Relaxed surfaces of ThCo3 (Cmcm)

Miller indices refer to the conventional cell with roughly a = 3.9 Å, b = 17.1 Å, c = 4.0 Å. A slab's termination, or an adsorbate's site, needn't be the most stable one. Unless it was free, the lattice is the bulk crystal's, which may come from another functional.

A (150) slab (30 Co and 10 Th atoms, net moment 39.5 μB), relaxed in r2SCAN with the first 12 atoms held:
40
Lattice="3.9898 0 0 0 13.0579 0 0 0 27.1537" pbc="T T F"
Co 2.992 8.203 11.456
Co 0.997 0.543 11.67
Co 2.992 12.012 12.926
Co 0.997 4.352 13.14
Co 2.992 9.699 13.292
Th 2.992 2.046 13.515
Th 0.997 7.37 13.638
Co 0.997 12.775 13.862
Co 2.992 5.064 14.013
Co 0.997 10.462 14.228
Co 2.992 8.873 15.483
Co 0.997 1.214 15.698
Co 2.992 5.29 8.057
Co 0.997 10.563 8.26
Th 2.992 8.4 8.374
Th 0.997 0.697 8.687
Co 0.997 6.368 8.671
Co 2.992 11.476 8.827
Co 2.992 2.981 8.886
Co 0.997 4.056 8.921
Co 0.997 7.573 10.586
Co 2.992 12.656 10.719
Co 2.992 1.851 10.787
Th 2.992 5.268 10.914
Co 0.997 2.955 11.006
Th 0.997 10.513 11.031
Co 2.992 6.461 16.147
Th 2.992 11.961 16.123
Th 0.997 4.148 16.24
Co 0.997 7.566 16.367
Co 0.997 9.818 16.434
Co 2.992 1.843 16.568
Co 2.992 5.36 18.232
Co 0.997 6.435 18.268
Co 0.997 10.998 18.326
Co 2.992 3.048 18.483
Th 2.992 8.719 18.467
Th 0.997 1.017 18.779
Co 2.992 11.911 18.894
Co 0.997 4.126 19.096

A (170) slab (36 Co and 12 Th atoms, net moment 48.7 μB), relaxed in r2SCAN with the first 20 atoms held:
48
Lattice="3.9898 0 0 0 16.3973 0 0 0 27.8522" pbc="T T F"
Co 2.992 2.033 11.895
Th 0.997 4.369 11.884
Co 2.992 6.724 11.905
Co 2.992 9.066 11.904
Co 0.997 7.331 12.949
Co 0.997 9.673 12.948
Th 2.992 12.028 12.969
Co 0.997 14.364 12.958
Th 0.997 0.87 13.921
Co 2.992 3.225 13.942
Co 2.992 5.567 13.941
Co 2.992 14.931 13.932
Co 0.997 3.832 14.986
Co 0.997 6.174 14.985
Th 2.992 8.529 15.006
Co 0.997 10.865 14.995
Co 2.992 2.067 15.978
Co 2.992 11.432 15.968
Th 0.997 13.768 15.958
Co 2.992 16.123 15.979
Co 2.992 15.922 8.11
Th 0.997 11.318 8.217
Co 2.992 13.511 8.714
Co 0.997 14.579 8.783
Co 0.997 0.496 8.886
Th 2.992 2.614 8.909
Co 0.997 4.761 9.169
Co 2.992 9.768 9.565
Th 0.997 7.757 9.772
Co 2.992 5.504 9.934
Co 2.992 11.938 10.332
Co 0.997 13.191 10.668
Co 0.997 1.527 10.918
Co 0.997 10.587 10.878
Th 2.992 15.538 10.919
Co 0.997 7.462 16.934
Co 0.997 0.354 16.996
Co 0.997 2.687 16.974
Th 2.992 5.104 17.16
Co 2.992 8.042 17.842
Th 0.997 10.374 17.895
Co 2.992 12.606 17.901
Co 2.992 14.957 18.06
Co 0.997 13.287 18.822
Co 0.997 15.62 18.905
Co 0.997 3.693 18.979
Th 2.992 1.609 19.057
Co 2.992 4.266 19.97

A (140) slab (48 Co and 16 Th atoms, net moment 65.8 μB), relaxed in r2SCAN with the first 25 atoms held:
64
Lattice="3.9898 0 0 0 23.1189 0 0 0 27.5827" pbc="T T F"
Co 2.992 6.347 11.703
Co 0.997 9.467 11.929
Co 0.997 1.016 12.144
Th 0.997 4.07 12.305
Co 0.997 7.209 12.549
Co 2.992 18.747 12.528
Th 2.992 21.885 12.772
Co 2.992 1.82 12.933
Co 2.992 16.488 13.148
Co 0.997 19.608 13.374
Co 0.997 11.158 13.589
Th 0.997 14.212 13.75
Co 2.992 5.769 13.973
Co 0.997 17.35 13.994
Th 2.992 8.907 14.217
Co 2.992 11.961 14.378
Co 2.992 3.511 14.593
Co 0.997 6.631 14.819
Co 0.997 21.299 15.033
Th 0.997 1.234 15.195
Co 0.997 4.372 15.439
Co 2.992 15.91 15.417
Th 2.992 19.049 15.661
Co 2.992 22.103 15.823
Co 2.992 13.652 16.037
Co 0.997 16.92 7.933
Th 0.997 19.968 8.31
Co 2.992 11.451 8.423
Th 2.992 14.563 8.554
Co 2.992 17.706 8.633
Co 2.992 9.148 8.937
Co 0.997 12.366 9.129
Co 0.997 3.779 9.517
Th 0.997 6.828 9.495
Co 0.997 10.025 9.574
Co 2.992 21.604 9.772
Th 2.992 1.541 9.951
Co 2.992 4.651 10.128
Co 2.992 19.338 10.243
Co 0.997 22.498 10.444
Co 0.997 14.047 10.658
Th 0.997 17.063 10.813
Co 2.992 8.587 11.084
Co 0.997 20.199 11.145
Th 2.992 11.712 11.27
Co 2.992 14.821 11.467
Co 0.997 16.751 16.251
Co 0.997 8.228 16.482
Th 0.997 11.366 16.673
Co 2.992 2.926 16.932
Co 0.997 14.531 16.869
Th 2.992 6.081 17.06
Co 2.992 9.112 17.148
Co 2.992 0.602 17.392
Co 0.997 3.802 17.581
Co 0.997 18.466 17.829
Th 0.997 21.571 17.997
Co 0.997 1.527 18.068
Co 2.992 13.015 18.346
Co 2.992 19.354 18.427
Th 2.992 16.296 18.475
Co 2.992 10.701 18.797
Co 0.997 14.159 19.061
Co 0.997 11.899 19.35
